Relaxed structures from a DFT study of these cases:
- cleavage on the (110) plane of MgO (Fm-3m)
- the (110) surface of MgO (Fm-3m)

They can include metastable forms, forms that only their symmetry keeps from distorting, and reference structures, such as a clean host or a free molecule. Many lattices were held, and may come from another functional. Learned potentials proposed many of the starting structures, and made any amorphous part.

A slab (11 Mg and 11 O atoms), relaxed in r2SCAN with the first 6 atoms held:
22
Lattice="2.9665 0 0 0 4.1952 0 0 0 27.3" pbc="T T F"
O 0 2.097 12.183
Mg 0 4.195 12.183
Mg 1.483 2.097 13.667
O 1.483 4.195 13.667
O 0 2.097 15.15
Mg 0 4.195 15.15
O 0 2.094 6.293
Mg 0 4.191 6.381
Mg 1.483 2.094 7.659
O 1.483 4.192 7.716
O 0 2.095 9.221
Mg 0 4.192 9.241
Mg 1.483 2.095 10.689
O 1.483 4.193 10.697
O 1.483 0.001 16.636
Mg 1.483 2.099 16.644
Mg 0 0.003 18.092
O 0 2.1 18.112
O 1.483 0.002 19.617
Mg 1.483 2.101 19.674
Mg 0 0.003 20.952
O 0 2.1 21.04

A slab (22 Mg and 22 O atoms), relaxed in r2SCAN with the first 12 atoms held:
44
Lattice="0 4.1952 0 -5.9329 0 0 0 0 27.3" pbc="T T F"
Mg -2.966 0 12.183
Mg 0 0 12.183
O -2.966 2.098 12.183
O 0 2.098 12.183
O -4.45 0 13.666
O -1.483 0 13.666
Mg -4.45 2.098 13.666
Mg -1.483 2.098 13.666
Mg -2.966 0 15.149
Mg 0 0 15.149
O -2.966 2.098 15.149
O 0 2.098 15.149
O -2.966 2.098 6.292
O 0 2.098 6.292
Mg -2.966 0 6.38
Mg 0 0 6.38
O -4.45 0 7.714
O -1.483 0 7.714
Mg -4.45 2.098 7.657
Mg -1.483 2.098 7.657
Mg -2.966 0 9.238
Mg 0 0 9.238
O -2.966 2.098 9.22
O 0 2.098 9.22
O -4.45 0 10.696
O -1.483 0 10.696
Mg -4.45 2.098 10.688
Mg -1.483 2.098 10.688
O -4.45 0 16.637
O -1.483 0 16.637
Mg -4.45 2.098 16.645
Mg -1.483 2.098 16.645
Mg -2.966 0 18.094
Mg 0 0 18.094
O -2.966 2.098 18.113
O 0 2.098 18.113
O -4.45 0 19.619
O -1.483 0 19.619
Mg -4.45 2.098 19.676
Mg -1.483 2.098 19.676
Mg -2.966 0 20.953
Mg 0 0 20.953
O -2.966 2.098 21.04
O 0 2.098 21.04

A slab (22 Mg and 22 O atoms), relaxed in r2SCAN with the first 8 atoms held:
44
Lattice="0 4.1952 0 -5.9329 0 0 0 0 28.8" pbc="T T F"
O -4.45 0.001 13.666
O -1.483 0.001 13.666
Mg -4.45 2.098 13.666
Mg -1.483 2.098 13.666
Mg -2.966 0.001 15.149
Mg 0 0.001 15.149
O -2.966 2.098 15.149
O 0 2.098 15.149
O -2.966 2.076 6.314
Mg -2.966 4.174 6.415
Mg -4.358 2.077 7.778
Mg -1.575 2.077 7.778
O -4.405 4.175 7.766
O -1.528 4.175 7.766
O 0 2.079 9.114
Mg 0 4.177 9.099
O -2.966 2.081 9.278
Mg -2.966 4.177 9.268
Mg -4.457 2.085 10.705
Mg -1.476 2.084 10.705
O -4.461 4.183 10.702
O -1.471 4.182 10.701
O -2.966 2.091 12.19
O 0 2.091 12.168
Mg -2.966 4.188 12.188
Mg 0 4.188 12.167
O -4.45 0.008 16.646
O -1.483 0.008 16.625
Mg -4.449 2.106 16.647
Mg -1.484 2.106 16.627
Mg -5.926 0.014 18.109
Mg -2.974 0.014 18.109
O -5.921 2.111 18.113
O -2.978 2.112 18.113
O -1.483 0.018 19.536
Mg -1.483 2.117 19.546
O -4.45 0.019 19.701
Mg -4.45 2.117 19.716
Mg -2.875 0.022 21.036
Mg -0.092 0.022 21.036
O -2.922 2.119 21.048
O -0.044 2.119 21.049
Mg -1.483 2.12 22.4
O -1.483 0.022 22.5
